Relaxed structures from a DFT study of the reaction O-H* + O-GaMe2* → (O)2GaMe* + CH4 (later ligand exchange; following O-H* + GaMe3 → O-GaMe2* + CH4; the grafted Ga is bonded to one O and one OH of the surface) on hydroxylated rutile SnO2(110), with 4.7 terminal OH and 4.7 bridging OH per nm²

They can include metastable forms and reference structures, such as a clean host or a free molecule. Learned potentials proposed many of the starting structures, and made any amorphous part.

A slab (CGaH25O108Sn48), relaxed in r2SCAN+rVV10 with the first 90 atoms held:
183
Lattice="11.7086 0 0 4.0184 10.9974 0 0 0 30" pbc="T T F"
H 0.828 0.143 6.003
H 3.453 1.976 6.006
H 6.062 3.806 6
H 8.692 5.643 6.003
H 11.317 7.475 6.007
H 13.927 9.304 6.001
O 2.922 1.295 6.444
O 5.537 3.125 6.444
O 8.164 4.962 6.444
O 10.786 6.794 6.445
O 13.402 8.622 6.445
O 4.319 10.459 6.444
H 6.565 1.755 6.693
H 9.187 3.588 6.692
H 11.807 5.422 6.694
H 2.718 7.256 6.695
H 5.341 9.089 6.694
H 7.963 10.921 6.693
O 7.095 1.01 7.107
O 9.716 2.843 7.107
O 12.337 4.676 7.109
O 3.249 6.51 7.108
O 5.871 8.343 7.108
O 8.492 10.176 7.108
O 9.669 0.12 8.24
O 12.29 1.953 8.241
O 3.202 3.786 8.242
O 5.824 5.618 8.24
O 8.445 7.452 8.241
O 11.066 9.284 8.242
Sn 2.659 1.777 8.392
Sn 5.279 3.61 8.392
Sn 7.901 5.443 8.391
Sn 10.522 7.275 8.392
Sn 13.143 9.109 8.392
Sn 4.056 10.942 8.392
Sn 8.5 1.793 8.464
Sn 11.122 3.626 8.466
Sn 2.034 5.459 8.466
Sn 4.655 7.292 8.465
Sn 7.277 9.125 8.466
Sn 9.898 10.958 8.466
O 4.719 1.633 8.638
O 7.339 3.466 8.635
O 9.961 5.299 8.638
O 12.582 7.132 8.638
O 3.494 8.965 8.635
O 6.116 10.798 8.637
O 7.262 0.776 9.745
O 9.883 2.609 9.745
O 12.504 4.442 9.746
O 3.417 6.274 9.746
O 6.038 8.107 9.745
O 8.659 9.94 9.746
O 11.658 0.071 10.449
O 2.571 1.904 10.45
O 5.192 3.738 10.449
O 7.813 5.57 10.449
O 10.434 7.403 10.45
O 13.056 9.236 10.45
Sn 1.314 0.911 11.747
O 5.114 1.058 11.712
Sn 3.936 2.744 11.747
O 7.735 2.891 11.712
Sn 6.556 4.577 11.747
O 10.356 4.724 11.713
Sn 9.178 6.41 11.747
O 12.977 6.557 11.713
Sn 11.799 8.243 11.747
O 3.89 8.39 11.713
Sn 14.42 10.076 11.748
O 6.511 10.223 11.714
Sn 7.173 0.904 11.802
Sn 9.794 2.737 11.802
Sn 12.415 4.57 11.802
Sn 3.328 6.403 11.802
Sn 5.949 8.236 11.802
Sn 8.57 10.069 11.802
O 9.226 0.759 11.857
O 11.847 2.592 11.857
O 2.76 4.425 11.858
O 5.381 6.258 11.858
O 8.002 8.091 11.858
O 10.623 9.924 11.857
O 2.657 1.782 13.054
O 5.278 3.615 13.054
O 7.899 5.448 13.054
O 10.52 7.28 13.054
O 13.141 9.114 13.054
O 4.054 10.947 13.054
O 7.126 0.977 13.847
O 9.742 2.813 13.848
O 12.363 4.646 13.848
O 3.277 6.473 13.848
O 5.9 8.296 13.844
O 8.529 10.135 13.843
O 9.636 0.166 15.023
O 3.176 3.837 15.024
Sn 5.852 0.015 15.145
Sn 11.69 0.015 15.082
Sn 2.613 1.856 15.085
O 12.263 1.999 15.054
Sn 5.22 3.678 15.127
Sn 7.847 5.513 15.1
O 5.79 5.657 15.066
Sn 10.477 7.352 15.101
O 8.419 7.496 15.054
Sn 7.242 9.176 15.131
Sn 13.101 9.189 15.125
O 11.046 9.332 15.063
O 4.671 1.691 15.171
Sn 8.465 1.845 15.155
O 7.279 3.527 15.199
Sn 11.087 3.681 15.157
O 9.907 5.367 15.193
Sn 13.71 5.513 15.156
O 12.536 7.204 15.199
Sn 4.616 7.339 15.151
O 3.447 9.023 15.172
O 6.067 10.861 15.185
O 9.816 2.692 16.448
O 5.983 8.196 16.44
O 8.599 10.025 16.438
O 7.205 0.846 16.463
O 12.451 4.536 16.452
O 3.366 6.354 16.465
O 11.593 0.115 17.109
O 2.553 1.983 17.116
O 5.097 3.747 17.203
O 7.746 5.63 17.153
O 10.403 7.489 17.157
O 13.07 9.328 17.201
Sn 1.222 1.039 18.319
O 7.673 2.939 18.271
O 10.294 4.804 18.252
O 12.946 6.625 18.284
O 3.879 8.434 18.344
O 5.073 1.08 18.352
Sn 6.499 4.595 18.429
Sn 9.147 6.452 18.417
Sn 11.802 8.304 18.434
O 6.475 10.269 18.369
Sn 7.147 0.959 18.524
Sn 9.729 2.825 18.505
Sn 12.357 4.665 18.513
Sn 3.291 6.451 18.529
Sn 5.917 8.276 18.481
Sn 8.535 10.123 18.474
Sn 14.477 10.15 18.549
Sn 3.846 2.714 18.561
O 11.78 2.696 18.579
O 7.989 8.117 18.625
O 9.22 0.805 18.679
O 2.723 4.45 18.703
O 5.364 6.285 18.664
O 10.601 9.953 18.701
O 2.579 1.579 19.747
O 4.243 10.969 19.743
O 5.298 3.555 19.836
O 7.913 5.406 19.777
O 10.55 7.261 19.787
O 13.194 9.077 19.835
H 8.446 4.671 20.201
H 11.071 6.512 20.207
H 13.713 8.323 20.242
H 5.84 2.828 20.254
O 6.938 1.46 20.48
O 9.487 3.31 20.457
O 12.068 5.129 20.463
O 3.047 6.95 20.48
O 5.876 8.716 20.507
O 8.142 10.305 20.519
Ga 6.153 10.729 20.713
H 8.958 2.626 20.892
H 11.514 4.45 20.877
H 2.544 6.266 20.942
H 5.071 8.363 20.915
H 8.304 9.453 20.947
H 6.491 0.763 20.974
C 1.795 0.184 22.571
H 0.721 0.215 22.746
H 2.221 1.164 22.783
H 6.268 10.44 23.229

A slab (CGaH25O108Sn48), relaxed in r2SCAN+rVV10 with the first 90 atoms held:
183
Lattice="11.7086 0 0 4.0184 10.9974 0 0 0 30" pbc="T T F"
H 0.828 0.143 6.003
H 3.453 1.976 6.006
H 6.062 3.806 6
H 8.692 5.643 6.003
H 11.317 7.475 6.007
H 13.927 9.304 6.001
O 2.922 1.295 6.444
O 5.537 3.125 6.444
O 8.164 4.962 6.444
O 10.786 6.794 6.445
O 13.402 8.622 6.445
O 4.319 10.459 6.444
H 6.565 1.755 6.693
H 9.187 3.588 6.692
H 11.807 5.422 6.694
H 2.718 7.256 6.695
H 5.341 9.089 6.694
H 7.963 10.921 6.693
O 7.095 1.01 7.107
O 9.716 2.843 7.107
O 12.337 4.676 7.109
O 3.249 6.51 7.108
O 5.871 8.343 7.108
O 8.492 10.176 7.108
O 9.669 0.12 8.24
O 12.29 1.953 8.241
O 3.202 3.786 8.242
O 5.824 5.618 8.24
O 8.445 7.452 8.241
O 11.066 9.284 8.242
Sn 2.659 1.777 8.392
Sn 5.279 3.61 8.392
Sn 7.901 5.443 8.391
Sn 10.522 7.275 8.392
Sn 13.143 9.109 8.392
Sn 4.056 10.942 8.392
Sn 8.5 1.793 8.464
Sn 11.122 3.626 8.466
Sn 2.034 5.459 8.466
Sn 4.655 7.292 8.465
Sn 7.277 9.125 8.466
Sn 9.898 10.958 8.466
O 4.719 1.633 8.638
O 7.339 3.466 8.635
O 9.961 5.299 8.638
O 12.582 7.132 8.638
O 3.494 8.965 8.635
O 6.116 10.798 8.637
O 7.262 0.776 9.745
O 9.883 2.609 9.745
O 12.504 4.442 9.746
O 3.417 6.274 9.746
O 6.038 8.107 9.745
O 8.659 9.94 9.746
O 11.658 0.071 10.449
O 2.571 1.904 10.45
O 5.192 3.738 10.449
O 7.813 5.57 10.449
O 10.434 7.403 10.45
O 13.056 9.236 10.45
Sn 1.314 0.911 11.747
O 5.114 1.058 11.712
Sn 3.936 2.744 11.747
O 7.735 2.891 11.712
Sn 6.556 4.577 11.747
O 10.356 4.724 11.713
Sn 9.178 6.41 11.747
O 12.977 6.557 11.713
Sn 11.799 8.243 11.747
O 3.89 8.39 11.713
Sn 14.42 10.076 11.748
O 6.511 10.223 11.714
Sn 7.173 0.904 11.802
Sn 9.794 2.737 11.802
Sn 12.415 4.57 11.802
Sn 3.328 6.403 11.802
Sn 5.949 8.236 11.802
Sn 8.57 10.069 11.802
O 9.226 0.759 11.857
O 11.847 2.592 11.857
O 2.76 4.425 11.858
O 5.381 6.258 11.858
O 8.002 8.091 11.858
O 10.623 9.924 11.857
O 2.657 1.782 13.054
O 5.278 3.615 13.054
O 7.899 5.448 13.054
O 10.52 7.28 13.054
O 13.141 9.114 13.054
O 4.054 10.947 13.054
O 7.122 0.971 13.845
O 9.746 2.81 13.845
O 12.367 4.641 13.848
O 8.521 10.138 13.85
O 3.28 6.476 13.85
O 5.901 8.306 13.851
O 9.645 0.164 15.043
O 12.263 1.997 15.047
O 3.175 3.833 15.04
O 8.416 7.493 15.049
O 11.038 9.328 15.048
Sn 11.697 0.017 15.094
Sn 8.466 1.846 15.145
Sn 2.61 1.854 15.096
Sn 5.226 3.686 15.109
Sn 7.849 5.515 15.101
O 5.795 5.665 15.054
Sn 10.47 7.349 15.1
Sn 13.092 9.184 15.097
Sn 5.843 0.012 15.159
O 4.667 1.699 15.183
O 7.284 3.53 15.189
Sn 11.089 3.679 15.154
O 9.908 5.363 15.188
Sn 13.71 5.513 15.156
O 12.53 7.196 15.188
Sn 4.622 7.347 15.159
O 3.443 9.03 15.185
Sn 7.244 9.176 15.158
O 6.066 10.864 15.195
O 7.217 0.852 16.441
O 9.826 2.687 16.446
O 12.454 4.518 16.454
O 3.367 6.352 16.459
O 5.978 8.201 16.463
O 8.602 10.014 16.459
O 11.617 0.13 17.149
O 2.521 1.983 17.146
O 13.021 9.293 17.15
O 5.122 3.808 17.173
O 7.756 5.635 17.158
O 10.386 7.466 17.154
O 5.072 1.119 18.23
O 7.678 2.955 18.268
O 10.304 4.788 18.27
O 12.934 6.611 18.272
O 3.847 8.453 18.288
Sn 1.271 0.982 18.409
Sn 6.511 4.621 18.438
Sn 9.139 6.455 18.435
Sn 11.774 8.281 18.428
Sn 14.383 10.126 18.429
O 6.48 10.299 18.354
Sn 7.126 0.975 18.494
Sn 3.89 2.761 18.469
Sn 9.735 2.815 18.501
Sn 12.368 4.637 18.512
Sn 3.285 6.47 18.518
Sn 5.907 8.316 18.525
Sn 8.557 10.127 18.527
O 9.201 0.804 18.644
O 11.802 2.639 18.642
O 7.972 8.123 18.641
O 10.631 9.959 18.611
O 2.738 4.459 18.676
O 5.361 6.308 18.688
O 2.65 1.696 19.79
O 5.309 3.553 19.813
O 7.921 5.403 19.796
O 10.551 7.241 19.788
O 13.174 9.073 19.79
O 4.065 10.927 19.789
H 5.853 2.804 20.203
H 8.451 4.66 20.209
H 11.075 6.498 20.206
H 13.705 8.329 20.203
H 4.579 10.153 20.177
O 6.856 1.417 20.451
O 9.484 3.276 20.459
O 12.101 5.102 20.465
O 3.012 6.949 20.468
O 5.622 8.873 20.471
O 8.52 10.47 20.495
H 6.304 0.71 20.825
H 8.949 2.592 20.888
H 11.541 4.431 20.881
H 2.467 6.273 20.894
H 5.128 8.202 20.962
Ga 3.079 0.336 21.058
H 1.049 0.721 22.449
C 2.084 0.488 22.692
H 2.496 1.301 23.292
H 6.156 10.554 23.25

A slab (CGaH25O108Sn48), relaxed in r2SCAN+rVV10 with the first 90 atoms held:
183
Lattice="11.7086 0 0 4.0184 10.9974 0 0 0 30" pbc="T T F"
H 0.828 0.143 6.003
H 3.453 1.976 6.006
H 6.062 3.806 6
H 8.692 5.643 6.003
H 11.317 7.475 6.007
H 13.927 9.304 6.001
O 2.922 1.295 6.444
O 5.537 3.125 6.444
O 8.164 4.962 6.444
O 10.786 6.794 6.445
O 13.402 8.622 6.445
O 4.319 10.459 6.444
H 6.565 1.755 6.693
H 9.187 3.588 6.692
H 11.807 5.422 6.694
H 2.718 7.256 6.695
H 5.341 9.089 6.694
H 7.963 10.921 6.693
O 7.095 1.01 7.107
O 9.716 2.843 7.107
O 12.337 4.676 7.109
O 3.249 6.51 7.108
O 5.871 8.343 7.108
O 8.492 10.176 7.108
O 9.669 0.12 8.24
O 12.29 1.953 8.241
O 3.202 3.786 8.242
O 5.824 5.618 8.24
O 8.445 7.452 8.241
O 11.066 9.284 8.242
Sn 2.659 1.777 8.392
Sn 5.279 3.61 8.392
Sn 7.901 5.443 8.391
Sn 10.522 7.275 8.392
Sn 13.143 9.109 8.392
Sn 4.056 10.942 8.392
Sn 8.5 1.793 8.464
Sn 11.122 3.626 8.466
Sn 2.034 5.459 8.466
Sn 4.655 7.292 8.465
Sn 7.277 9.125 8.466
Sn 9.898 10.958 8.466
O 4.719 1.633 8.638
O 7.339 3.466 8.635
O 9.961 5.299 8.638
O 12.582 7.132 8.638
O 3.494 8.965 8.635
O 6.116 10.798 8.637
O 7.262 0.776 9.745
O 9.883 2.609 9.745
O 12.504 4.442 9.746
O 3.417 6.274 9.746
O 6.038 8.107 9.745
O 8.659 9.94 9.746
O 11.658 0.071 10.449
O 2.571 1.904 10.45
O 5.192 3.738 10.449
O 7.813 5.57 10.449
O 10.434 7.403 10.45
O 13.056 9.236 10.45
Sn 1.314 0.911 11.747
O 5.114 1.058 11.712
Sn 3.936 2.744 11.747
O 7.735 2.891 11.712
Sn 6.556 4.577 11.747
O 10.356 4.724 11.713
Sn 9.178 6.41 11.747
O 12.977 6.557 11.713
Sn 11.799 8.243 11.747
O 3.89 8.39 11.713
Sn 14.42 10.076 11.748
O 6.511 10.223 11.714
Sn 7.173 0.904 11.802
Sn 9.794 2.737 11.802
Sn 12.415 4.57 11.802
Sn 3.328 6.403 11.802
Sn 5.949 8.236 11.802
Sn 8.57 10.069 11.802
O 9.226 0.759 11.857
O 11.847 2.592 11.857
O 2.76 4.425 11.858
O 5.381 6.258 11.858
O 8.002 8.091 11.858
O 10.623 9.924 11.857
O 2.657 1.782 13.054
O 5.278 3.615 13.054
O 7.899 5.448 13.054
O 10.52 7.28 13.054
O 13.141 9.114 13.054
O 4.054 10.947 13.054
O 7.125 0.975 13.849
O 9.741 2.813 13.846
O 12.363 4.647 13.847
O 3.278 6.472 13.848
O 5.902 8.296 13.844
O 8.531 10.133 13.845
O 9.635 0.166 15.023
O 3.175 3.837 15.023
Sn 11.69 0.016 15.081
Sn 2.615 1.855 15.085
O 12.265 1.999 15.052
Sn 5.219 3.677 15.127
Sn 7.847 5.514 15.103
O 5.791 5.656 15.069
Sn 4.617 7.339 15.149
Sn 10.477 7.351 15.1
O 8.419 7.495 15.058
Sn 7.243 9.177 15.134
Sn 13.101 9.189 15.124
O 11.046 9.332 15.067
Sn 5.852 0.015 15.152
O 4.672 1.69 15.168
Sn 8.463 1.844 15.155
O 7.28 3.528 15.2
Sn 11.088 3.68 15.15
O 9.906 5.365 15.196
Sn 13.711 5.514 15.156
O 12.537 7.203 15.195
O 3.448 9.023 15.171
O 6.066 10.861 15.186
O 9.825 2.686 16.44
O 5.984 8.192 16.439
O 8.597 10.027 16.443
O 7.202 0.855 16.47
O 12.445 4.54 16.451
O 3.366 6.353 16.464
O 11.591 0.118 17.108
O 2.557 1.983 17.117
O 5.095 3.74 17.201
O 7.744 5.633 17.162
O 10.408 7.481 17.155
O 13.072 9.323 17.197
Sn 1.229 1.031 18.316
O 7.7 2.96 18.262
O 10.283 4.798 18.273
O 12.945 6.629 18.284
O 3.881 8.434 18.336
O 5.073 1.083 18.357
Sn 6.493 4.587 18.425
Sn 9.149 6.456 18.414
Sn 11.799 8.31 18.433
O 6.47 10.266 18.356
Sn 7.138 0.964 18.537
Sn 9.738 2.813 18.491
Sn 12.357 4.667 18.51
Sn 3.29 6.452 18.527
Sn 5.92 8.273 18.479
Sn 8.533 10.126 18.485
Sn 14.476 10.145 18.543
Sn 3.843 2.712 18.572
O 11.789 2.695 18.576
O 7.99 8.116 18.624
O 9.216 0.796 18.68
O 2.721 4.452 18.704
O 5.364 6.281 18.66
O 10.598 9.954 18.681
O 2.569 1.58 19.75
O 4.23 10.978 19.746
O 5.302 3.546 19.833
O 7.893 5.428 19.79
O 10.548 7.263 19.785
O 13.195 9.078 19.831
H 5.841 2.793 20.236
H 11.077 6.518 20.201
H 13.713 8.323 20.239
H 8.373 4.751 20.309
O 6.854 1.456 20.474
O 9.524 3.158 20.484
O 12.071 5.143 20.461
O 3.057 6.958 20.478
O 5.848 8.711 20.505
O 8.096 10.319 20.507
Ga 6.139 10.716 20.727
H 7.677 1.847 20.801
H 11.488 4.482 20.861
H 2.566 6.272 20.949
H 5.033 8.355 20.892
H 9.953 2.476 21.011
H 8.368 9.541 21.01
C 1.77 0.186 22.579
H 0.697 0.278 22.739
H 2.253 1.136 22.802
H 6.185 10.414 23.241

A slab (CGaH25O108Sn48), relaxed in r2SCAN+rVV10 with the first 90 atoms held:
183
Lattice="11.7086 0 0 4.0184 10.9974 0 0 0 30" pbc="T T F"
H 0.828 0.143 6.003
H 3.453 1.976 6.006
H 6.062 3.806 6
H 8.692 5.643 6.003
H 11.317 7.475 6.007
H 13.927 9.304 6.001
O 2.922 1.295 6.444
O 5.537 3.125 6.444
O 8.164 4.962 6.444
O 10.786 6.794 6.445
O 13.402 8.622 6.445
O 4.319 10.459 6.444
H 6.565 1.755 6.693
H 9.187 3.588 6.692
H 11.807 5.422 6.694
H 2.718 7.256 6.695
H 5.341 9.089 6.694
H 7.963 10.921 6.693
O 7.095 1.01 7.107
O 9.716 2.843 7.107
O 12.337 4.676 7.109
O 3.249 6.51 7.108
O 5.871 8.343 7.108
O 8.492 10.176 7.108
O 9.669 0.12 8.24
O 12.29 1.953 8.241
O 3.202 3.786 8.242
O 5.824 5.618 8.24
O 8.445 7.452 8.241
O 11.066 9.284 8.242
Sn 2.659 1.777 8.392
Sn 5.279 3.61 8.392
Sn 7.901 5.443 8.391
Sn 10.522 7.275 8.392
Sn 13.143 9.109 8.392
Sn 4.056 10.942 8.392
Sn 8.5 1.793 8.464
Sn 11.122 3.626 8.466
Sn 2.034 5.459 8.466
Sn 4.655 7.292 8.465
Sn 7.277 9.125 8.466
Sn 9.898 10.958 8.466
O 4.719 1.633 8.638
O 7.339 3.466 8.635
O 9.961 5.299 8.638
O 12.582 7.132 8.638
O 3.494 8.965 8.635
O 6.116 10.798 8.637
O 7.262 0.776 9.745
O 9.883 2.609 9.745
O 12.504 4.442 9.746
O 3.417 6.274 9.746
O 6.038 8.107 9.745
O 8.659 9.94 9.746
O 11.658 0.071 10.449
O 2.571 1.904 10.45
O 5.192 3.738 10.449
O 7.813 5.57 10.449
O 10.434 7.403 10.45
O 13.056 9.236 10.45
Sn 1.314 0.911 11.747
O 5.114 1.058 11.712
Sn 3.936 2.744 11.747
O 7.735 2.891 11.712
Sn 6.556 4.577 11.747
O 10.356 4.724 11.713
Sn 9.178 6.41 11.747
O 12.977 6.557 11.713
Sn 11.799 8.243 11.747
O 3.89 8.39 11.713
Sn 14.42 10.076 11.748
O 6.511 10.223 11.714
Sn 7.173 0.904 11.802
Sn 9.794 2.737 11.802
Sn 12.415 4.57 11.802
Sn 3.328 6.403 11.802
Sn 5.949 8.236 11.802
Sn 8.57 10.069 11.802
O 9.226 0.759 11.857
O 11.847 2.592 11.857
O 2.76 4.425 11.858
O 5.381 6.258 11.858
O 8.002 8.091 11.858
O 10.623 9.924 11.857
O 2.657 1.782 13.054
O 5.278 3.615 13.054
O 7.899 5.448 13.054
O 10.52 7.28 13.054
O 13.141 9.114 13.054
O 4.054 10.947 13.054
O 7.126 0.977 13.847
O 9.742 2.813 13.848
O 12.363 4.646 13.848
O 3.277 6.473 13.848
O 5.9 8.297 13.844
O 8.528 10.135 13.843
O 9.635 0.166 15.022
O 3.176 3.837 15.023
Sn 5.852 0.015 15.144
Sn 11.69 0.015 15.082
Sn 2.614 1.857 15.084
O 12.263 1.999 15.055
Sn 5.22 3.678 15.127
Sn 7.847 5.513 15.1
O 5.79 5.656 15.065
Sn 4.616 7.338 15.15
Sn 10.476 7.352 15.101
O 8.418 7.496 15.054
Sn 7.242 9.177 15.133
Sn 13.101 9.189 15.125
O 11.047 9.332 15.062
O 4.671 1.691 15.172
Sn 8.465 1.845 15.155
O 7.279 3.527 15.2
Sn 11.087 3.682 15.157
O 9.907 5.368 15.194
Sn 13.71 5.514 15.156
O 12.536 7.204 15.2
O 3.447 9.023 15.173
O 6.066 10.862 15.186
O 9.816 2.692 16.448
O 5.983 8.192 16.439
O 8.603 10.023 16.437
O 7.205 0.846 16.463
O 12.451 4.536 16.452
O 3.366 6.354 16.466
O 11.589 0.117 17.109
O 2.553 1.988 17.116
O 5.096 3.749 17.204
O 7.746 5.631 17.153
O 10.402 7.49 17.157
O 13.069 9.329 17.201
Sn 1.224 1.037 18.314
O 7.673 2.94 18.272
O 10.293 4.805 18.253
O 12.946 6.626 18.285
O 3.878 8.436 18.344
O 6.474 10.27 18.341
O 5.072 1.082 18.352
Sn 6.498 4.596 18.429
Sn 9.146 6.454 18.418
Sn 11.8 8.305 18.435
Sn 7.146 0.96 18.524
Sn 9.729 2.825 18.505
Sn 12.357 4.665 18.513
Sn 3.29 6.452 18.53
Sn 5.917 8.281 18.48
Sn 8.531 10.125 18.472
Sn 3.845 2.715 18.562
O 11.781 2.695 18.579
O 7.988 8.118 18.628
Sn 14.476 10.151 18.55
O 9.22 0.806 18.681
O 2.723 4.45 18.706
O 5.364 6.288 18.666
O 10.598 9.955 18.703
O 2.577 1.575 19.747
O 4.247 10.97 19.743
O 5.297 3.556 19.837
O 7.912 5.407 19.778
O 10.55 7.261 19.787
O 13.193 9.078 19.835
H 8.445 4.671 20.201
H 11.071 6.511 20.206
H 13.713 8.323 20.242
H 5.84 2.828 20.254
O 6.936 1.463 20.48
O 9.487 3.309 20.457
O 12.064 5.129 20.463
O 3.045 6.953 20.48
O 5.873 8.731 20.506
O 8.128 10.307 20.516
Ga 6.142 10.747 20.723
H 8.954 2.626 20.89
H 11.506 4.453 20.874
H 2.543 6.268 20.942
H 5.065 8.379 20.909
H 8.281 9.451 20.939
H 6.495 0.764 20.977
C 1.784 0.232 22.574
H 0.932 0.908 22.608
H 2.66 0.736 22.983
H 5.585 10.344 23.171

A slab (CGaH25O108Sn48), relaxed in r2SCAN+rVV10 with the first 90 atoms held:
183
Lattice="11.7086 0 0 4.0184 10.9974 0 0 0 30" pbc="T T F"
H 0.828 0.143 6.003
H 3.453 1.976 6.006
H 6.062 3.806 6
H 8.692 5.643 6.003
H 11.317 7.475 6.007
H 13.927 9.304 6.001
O 2.922 1.295 6.444
O 5.537 3.125 6.444
O 8.164 4.962 6.444
O 10.786 6.794 6.445
O 13.402 8.622 6.445
O 4.319 10.459 6.444
H 6.565 1.755 6.693
H 9.187 3.588 6.692
H 11.807 5.422 6.694
H 2.718 7.256 6.695
H 5.341 9.089 6.694
H 7.963 10.921 6.693
O 7.095 1.01 7.107
O 9.716 2.843 7.107
O 12.337 4.676 7.109
O 3.249 6.51 7.108
O 5.871 8.343 7.108
O 8.492 10.176 7.108
O 9.669 0.12 8.24
O 12.29 1.953 8.241
O 3.202 3.786 8.242
O 5.824 5.618 8.24
O 8.445 7.452 8.241
O 11.066 9.284 8.242
Sn 2.659 1.777 8.392
Sn 5.279 3.61 8.392
Sn 7.901 5.443 8.391
Sn 10.522 7.275 8.392
Sn 13.143 9.109 8.392
Sn 4.056 10.942 8.392
Sn 8.5 1.793 8.464
Sn 11.122 3.626 8.466
Sn 2.034 5.459 8.466
Sn 4.655 7.292 8.465
Sn 7.277 9.125 8.466
Sn 9.898 10.958 8.466
O 4.719 1.633 8.638
O 7.339 3.466 8.635
O 9.961 5.299 8.638
O 12.582 7.132 8.638
O 3.494 8.965 8.635
O 6.116 10.798 8.637
O 7.262 0.776 9.745
O 9.883 2.609 9.745
O 12.504 4.442 9.746
O 3.417 6.274 9.746
O 6.038 8.107 9.745
O 8.659 9.94 9.746
O 11.658 0.071 10.449
O 2.571 1.904 10.45
O 5.192 3.738 10.449
O 7.813 5.57 10.449
O 10.434 7.403 10.45
O 13.056 9.236 10.45
Sn 1.314 0.911 11.747
O 5.114 1.058 11.712
Sn 3.936 2.744 11.747
O 7.735 2.891 11.712
Sn 6.556 4.577 11.747
O 10.356 4.724 11.713
Sn 9.178 6.41 11.747
O 12.977 6.557 11.713
Sn 11.799 8.243 11.747
O 3.89 8.39 11.713
Sn 14.42 10.076 11.748
O 6.511 10.223 11.714
Sn 7.173 0.904 11.802
Sn 9.794 2.737 11.802
Sn 12.415 4.57 11.802
Sn 3.328 6.403 11.802
Sn 5.949 8.236 11.802
Sn 8.57 10.069 11.802
O 9.226 0.759 11.857
O 11.847 2.592 11.857
O 2.76 4.425 11.858
O 5.381 6.258 11.858
O 8.002 8.091 11.858
O 10.623 9.924 11.857
O 2.657 1.782 13.054
O 5.278 3.615 13.054
O 7.899 5.448 13.054
O 10.52 7.28 13.054
O 13.141 9.114 13.054
O 4.054 10.947 13.054
O 7.125 0.988 13.841
O 12.365 4.644 13.85
O 3.284 6.461 13.85
O 5.898 8.29 13.842
O 8.522 10.132 13.834
O 9.741 2.818 13.854
O 9.638 0.17 15.031
O 12.254 2.002 15.029
O 8.418 7.49 15.05
Sn 5.851 0.017 15.117
Sn 11.696 0.018 15.119
Sn 2.593 1.847 15.106
Sn 5.229 3.679 15.092
O 3.175 3.825 15.075
Sn 7.853 5.512 15.097
O 5.799 5.655 15.056
Sn 10.476 7.357 15.096
Sn 7.231 9.168 15.135
Sn 13.106 9.189 15.118
O 11.053 9.339 15.05
O 4.659 1.693 15.193
Sn 8.472 1.845 15.151
O 7.288 3.524 15.191
Sn 11.085 3.677 15.164
O 9.911 5.366 15.196
Sn 13.708 5.515 15.159
O 12.535 7.206 15.193
Sn 4.62 7.339 15.16
O 3.447 9.026 15.178
O 6.069 10.858 15.163
O 7.194 0.874 16.448
O 12.444 4.523 16.447
O 5.98 8.185 16.448
O 8.634 9.997 16.394
O 9.804 2.684 16.482
O 3.364 6.36 16.46
O 10.406 7.488 17.148
O 11.612 0.157 17.153
O 2.48 1.949 17.167
O 5.172 3.774 17.151
O 7.785 5.592 17.155
O 13.056 9.35 17.189
O 12.926 6.62 18.233
O 6.509 10.281 18.205
O 5.038 1.088 18.265
O 10.295 4.767 18.273
Sn 3.858 2.809 18.374
O 7.65 2.934 18.45
Sn 6.513 4.65 18.437
Sn 9.171 6.446 18.415
Sn 11.805 8.303 18.424
O 3.867 8.452 18.352
Sn 8.536 10.071 18.405
Sn 1.293 0.923 18.547
Sn 7.073 0.97 18.491
Sn 9.764 2.781 18.544
Sn 12.364 4.647 18.5
Sn 3.277 6.488 18.528
Sn 5.906 8.316 18.521
Sn 14.446 10.168 18.534
O 2.725 4.483 18.622
O 5.357 6.308 18.635
O 7.992 8.09 18.552
O 11.846 2.653 18.658
O 10.597 9.968 18.655
O 9.109 0.806 18.782
O 2.882 1.718 19.817
O 5.231 3.669 19.782
O 7.926 5.434 19.797
O 10.563 7.253 19.773
O 13.166 9.069 19.823
O 4.085 10.956 19.793
H 5.738 2.967 20.245
H 11.097 6.514 20.192
H 13.687 8.306 20.228
H 8.425 4.72 20.259
O 6.175 1.259 20.525
O 9.623 3.304 20.501
O 12.104 5.137 20.451
O 2.913 6.902 20.465
O 6.051 8.711 20.499
O 8.223 10.17 20.466
H 7.37 9.62 20.609
H 5.275 9.25 20.72
H 11.515 4.475 20.844
H 2.318 6.23 20.828
Ga 4.158 0.952 21.004
H 9.573 2.536 21.078
H 6.72 1.06 21.296
C 4.046 1.509 22.849
H 4.339 2.555 22.94
H 3.019 1.403 23.2
H 4.698 0.897 23.471
